Relaxed crystal structures

LaRh2B2N (I4/mmm), relaxed in r2SCAN:
{"group": "I4/mmm", "cell": {"a": 3.905, "c": 9.902}, "sites": [["La", "2a", 0, 0, 0], ["Rh", "4d", 0, 0.5, 0.25], ["B", "4e", 0, 0, 0.353], ["N", "2b", 0, 0, 0.5]]}

DyRh2Ge2 (I4/mmm), relaxed in r2SCAN:
{"group": "I4/mmm", "cell": {"a": 4.103, "c": 10.281}, "sites": [["Dy", "2a", 0, 0, 0], ["Rh", "4d", 0, 0.5, 0.25], ["Ge", "4e", 0, 0, 0.3783]]}

SmRh3B (Pm-3m), relaxed in r2SCAN:
{"group": "Pm-3m", "cell": {"a": 4.204}, "sites": [["Sm", "1a", 0, 0, 0], ["Rh", "3c", 0, 0.5, 0.5], ["B", "1b", 0.5, 0.5, 0.5]]}
